Relaxed structures: I-42d SiO2(100) on I-42d AgAlTe2(110)

3 cells of SiO2(100) on 2 of AgAlTe2(110), with [011] along [1-10]; the film is strained by +3.5% and −2.7% in the plane and +0.4% along its normal. The learned potential PET-MAD placed the film on the substrate, for up to three pairs of terminations. DFT then relaxed up to 6 Å on each side of the interface, with the rest of the substrate held and the rest of the film rigid, and the same atoms of each slab alone.

The interface (18 Ag, 18 Al, 96 O, 48 Si and 36 Te atoms), relaxed in r2SCAN+rVV10:
216
Lattice="5.355 7.1874 0 -9.6467 7.1874 0 0 0 53.76" pbc="T T F"
Te 0.201 2.845 7.091
Te -1.945 10.032 7.091
Te -4.881 6.291 7.738
Te 2.62 6.29 7.738
Ag -0.341 0.499 8.359
Al 2.142 3.804 8.352
Ag -2.487 7.686 8.359
Al -0.003 10.992 8.352
Ag -0.656 3.458 9.64
Ag -2.802 10.646 9.64
Te -3.523 2.705 9.828
Te -5.669 9.892 9.828
Al -5.912 7.269 9.916
Al 1.588 7.269 9.916
Te -8.35 6.293 10.063
Te -0.849 6.293 10.063
Al 0 0 12.143
Ag -4.823 3.594 12.143
Ag 2.677 3.594 12.143
Te -4.636 6.362 12.052
Te 2.865 6.362 12.052
Al -2.146 7.187 12.143
Te 0.079 2.622 12.233
Te -2.067 9.81 12.233
Te -0.994 6.216 14.292
Te -3.14 13.403 14.292
Al -1.073 3.594 14.383
Ag -5.896 7.187 14.383
Ag 1.605 7.187 14.383
Al -3.219 10.781 14.383
Te -3.563 2.768 14.474
Te -5.709 9.956 14.474
Te 0.187 2.768 16.533
Te -1.959 9.956 16.533
Ag 0 0 16.624
Al -4.823 3.594 16.624
Al 2.677 3.594 16.624
Ag -2.146 7.187 16.624
Te -4.745 6.216 16.715
Te 2.756 6.216 16.715
Te -5.818 9.81 18.774
Te 1.683 9.81 18.774
Ag -1.073 3.594 18.865
Al -5.896 7.187 18.865
Al 1.605 7.187 18.865
Ag -3.219 10.781 18.865
Te -8.386 6.362 18.956
Te -0.886 6.362 18.956
Te 0.308 2.556 20.95
Al -2.185 7.233 21.049
Ag 0.354 10.908 20.968
Te 2.862 6.396 21.094
Te -4.698 6.468 21.112
Al -4.281 14.351 21.115
Ag -6.75 10.808 21.24
Te -2.191 9.841 21.326
Al -1.109 3.574 22.836
Te -0.872 6.168 23.003
Te -2.978 13.347 23.198
Te -3.571 2.868 23.317
Ag 1.679 7.294 23.546
Al -3.5 10.794 23.478
Ag -5.621 7.128 23.804
Te -5.957 9.961 23.761
Ag -2.802 7.269 24.654
Te -1.643 9.709 24.976
Te -0.189 2.696 25.074
Al -2.663 3.547 25.742
Al 2.105 3.765 25.77
Ag -3.461 13.515 25.851
Te -4.419 5.583 26.012
Te 2.267 6.31 26.084
O -2.025 10.011 26.917
O -2.796 2.713 27.211
O -7.137 10.101 27.16
O -0.294 8.087 27.519
O -5.444 8.171 27.555
O -0.799 1.013 27.709
Si -9.194 7.175 28.041
Si -4.293 7.155 28.014
Si -1.623 8.893 28.021
Si 0.915 7.183 28.112
O -2.842 7.828 28.223
Si -6.692 9 28.217
Si -2.063 1.788 28.307
O -7.924 8.053 28.652
O 2.098 7.995 28.861
O 0.244 6.207 29.211
O -4.432 13.549 29.348
O -4.769 6.404 29.356
O -1.26 9.611 29.414
O -1.436 2.627 29.527
O -6.049 9.699 29.529
O -3.093 4.541 30.009
O 1.899 4.457 30.024
O -2.787 11.658 29.995
Si -4.364 5.374 30.539
Si 0.677 5.366 30.542
Si -1.593 10.731 30.533
Si -3.994 12.584 30.549
Si -6.523 10.778 30.622
Si -1.902 3.66 30.651
O -5.62 4.414 30.858
O -5.264 11.697 31.033
O -0.623 4.558 31.062
O 1.203 6.252 31.788
O -3.436 13.384 31.844
O -2.501 2.864 31.919
O -3.857 6.164 31.85
O -7.141 10.026 31.908
O -2.123 9.999 31.869
O -0.829 0.896 32.462
O -5.468 8.088 32.464
O -0.478 8.076 32.469
Si -2.047 1.784 33.03
Si -9.248 7.192 33.03
Si -4.248 7.192 33.03
Si 0.753 7.192 33.03
Si -6.693 8.972 33.03
Si -1.693 8.972 33.03
O -7.972 8.084 33.471
O -2.972 8.084 33.471
O 2.029 8.084 33.471
O -1.475 2.597 34.302
O -4.819 6.38 34.302
O 0.182 6.38 34.302
O -6.121 9.784 34.302
O -1.121 9.784 34.302
O -4.465 13.567 34.302
O -3.149 4.486 34.916
O 1.851 4.486 34.916
O -2.795 11.674 34.916
Si -1.925 3.598 35.481
Si -4.371 5.378 35.482
Si 0.63 5.378 35.482
Si -6.571 10.786 35.481
Si -1.57 10.786 35.481
Si -4.016 12.565 35.482
O -5.649 4.49 35.922
O -0.649 4.49 35.922
O -5.295 11.677 35.922
O -2.496 2.786 36.753
O -3.798 6.191 36.753
O 1.202 6.191 36.753
O -7.142 9.973 36.753
O -2.142 9.973 36.753
O -3.444 13.378 36.753
O -0.826 0.893 37.368
O -5.473 8.08 37.368
O -0.472 8.08 37.368
Si -2.047 1.784 37.934
Si -9.248 7.192 37.933
Si -4.248 7.192 37.933
Si 0.753 7.192 37.933
Si -6.693 8.972 37.934
Si -1.693 8.972 37.934
O -7.972 8.084 38.374
O -2.972 8.084 38.374
O 2.029 8.084 38.374
O -1.475 2.597 39.205
O -4.819 6.38 39.205
O 0.182 6.38 39.205
O -6.121 9.784 39.205
O -1.121 9.784 39.205
O -4.465 13.567 39.205
O -3.149 4.486 39.82
O 1.851 4.486 39.82
O -2.795 11.674 39.82
Si -1.925 3.598 40.385
Si -4.371 5.378 40.386
Si 0.63 5.378 40.386
Si -6.571 10.786 40.385
Si -1.57 10.786 40.385
Si -4.016 12.565 40.386
O -5.649 4.49 40.826
O -0.649 4.49 40.826
O -5.295 11.677 40.826
O -2.478 2.816 41.691
O -3.803 6.17 41.674
O 1.197 6.17 41.674
O -7.124 10.003 41.691
O -2.124 10.003 41.691
O -3.449 13.358 41.674
O -0.829 0.883 42.293
O -5.476 8.071 42.293
O -0.475 8.071 42.293
Si -2.069 1.751 42.825
Si -6.715 8.938 42.825
Si -1.714 8.938 42.825
Si -9.265 7.158 42.865
Si -4.265 7.158 42.865
Si 0.736 7.158 42.865
O -7.988 8.072 43.27
O -2.987 8.072 43.27
O 2.013 8.072 43.27
O -1.492 2.584 44.134
O -4.838 6.335 44.114
O 0.163 6.335 44.114
O -6.138 9.771 44.134
O -1.138 9.771 44.134
O -4.483 13.522 44.114
O -3.229 4.452 44.806
O 1.772 4.452 44.806
O -2.875 11.639 44.806
Si -1.771 3.924 44.92
Si -6.418 11.111 44.92
Si -1.417 11.111 44.92
Si -4.31 5.604 45.5
Si 0.69 5.604 45.5
Si -3.956 12.791 45.5
O -5.622 4.547 45.759
O -0.622 4.547 45.759
O -5.268 11.735 45.759
O -3.741 6.385 46.664
O 1.259 6.385 46.664
O -3.387 13.572 46.664

The strained slab of I-42d SiO2(100) alone (96 O and 48 Si atoms), relaxed in r2SCAN+rVV10:
144
Lattice="5.355 7.1874 0 -9.6467 7.1874 0 0 0 33.6" pbc="T T F"
O -2.68 3.305 7.134
O 2.364 3.32 7.129
O -2.297 10.511 7.132
O -6.298 7.904 7.647
O -1.297 7.907 7.647
O 3.703 7.895 7.649
Si -7.345 9.176 7.837
Si -2.346 9.177 7.837
Si 2.651 9.162 7.847
O 0.914 1.448 8.526
O -3.732 8.631 8.527
O 1.27 8.616 8.549
Si -0.549 0.882 8.818
Si -5.197 8.069 8.819
Si -0.202 8.063 8.825
O -1.536 2.185 9.507
O -6.185 9.371 9.505
O -1.188 9.367 9.506
O 0.022 6.645 9.592
O -4.962 6.654 9.587
O -4.601 13.843 9.586
O -3.083 4.516 9.921
O 1.911 4.512 9.921
O -2.731 11.7 9.922
Si -1.907 3.524 10.464
Si -4.347 5.412 10.456
Si 0.65 5.409 10.46
Si -6.554 10.713 10.459
Si -1.552 10.711 10.46
Si -3.992 12.6 10.456
O -5.561 4.366 10.727
O -0.56 4.362 10.742
O -5.21 11.559 10.725
O -2.474 2.838 11.821
O -3.812 6.107 11.827
O 1.19 6.108 11.827
O -7.114 10.028 11.821
O -2.115 10.028 11.822
O -3.458 13.293 11.828
O -0.814 0.887 12.381
O -5.461 8.073 12.381
O -0.46 8.074 12.381
Si -2.04 1.771 12.957
Si -9.241 7.179 12.956
Si -4.241 7.179 12.956
Si 0.76 7.179 12.956
Si -6.686 8.959 12.957
Si -1.686 8.959 12.957
O -7.965 8.071 13.397
O -2.965 8.071 13.397
O 2.036 8.071 13.397
O -1.468 2.584 14.228
O -4.812 6.367 14.228
O 0.189 6.367 14.228
O -6.114 9.772 14.228
O -1.113 9.772 14.228
O -4.457 13.554 14.228
O -3.142 4.474 14.843
O 1.858 4.474 14.843
O -2.788 11.661 14.843
Si -1.918 3.586 15.408
Si -4.363 5.365 15.409
Si 0.637 5.365 15.409
Si -6.564 10.773 15.408
Si -1.563 10.773 15.408
Si -4.009 12.553 15.409
O -5.642 4.477 15.849
O -0.642 4.477 15.849
O -5.288 11.665 15.849
O -2.489 2.773 16.68
O -3.791 6.178 16.68
O 1.21 6.178 16.68
O -7.135 9.961 16.68
O -2.134 9.96 16.68
O -3.436 13.365 16.68
O -0.819 0.88 17.294
O -5.465 8.067 17.294
O -0.465 8.067 17.294
Si -2.04 1.771 17.86
Si -9.241 7.179 17.86
Si -4.241 7.179 17.86
Si 0.76 7.179 17.86
Si -6.686 8.959 17.86
Si -1.686 8.959 17.86
O -7.965 8.071 18.301
O -2.965 8.071 18.301
O 2.036 8.071 18.301
O -1.468 2.584 19.132
O -4.812 6.367 19.132
O 0.189 6.367 19.132
O -6.114 9.772 19.132
O -1.113 9.772 19.132
O -4.457 13.554 19.132
O -3.142 4.474 19.746
O 1.858 4.474 19.746
O -2.788 11.661 19.746
Si -1.918 3.586 20.311
Si -4.363 5.365 20.312
Si 0.637 5.365 20.312
Si -6.564 10.773 20.311
Si -1.563 10.773 20.311
Si -4.009 12.553 20.312
O -5.642 4.477 20.752
O -0.642 4.477 20.752
O -5.288 11.665 20.752
O -2.471 2.803 21.618
O -3.796 6.158 21.601
O 1.204 6.158 21.601
O -7.117 9.99 21.618
O -2.116 9.99 21.618
O -3.442 13.345 21.601
O -0.822 0.871 22.219
O -5.468 8.058 22.219
O -0.468 8.058 22.219
Si -2.062 1.738 22.751
Si -9.258 7.145 22.791
Si -4.258 7.145 22.791
Si 0.743 7.145 22.791
Si -6.708 8.926 22.751
Si -1.707 8.926 22.751
O -7.981 8.06 23.196
O -2.98 8.06 23.196
O 2.02 8.06 23.196
O -4.83 6.322 24.04
O 0.17 6.322 24.04
O -4.476 13.51 24.04
O -1.485 2.571 24.06
O -6.131 9.758 24.06
O -1.131 9.758 24.06
O -3.222 4.439 24.733
O 1.779 4.439 24.733
O -2.867 11.626 24.733
Si -1.764 3.911 24.846
Si -6.41 11.098 24.846
Si -1.41 11.098 24.846
Si -4.303 5.591 25.426
Si 0.698 5.591 25.426
Si -3.948 12.779 25.426
O -5.615 4.535 25.685
O -0.615 4.535 25.685
O -5.261 11.722 25.685
O -3.734 6.373 26.59
O 1.266 6.372 26.59
O -3.38 13.56 26.59
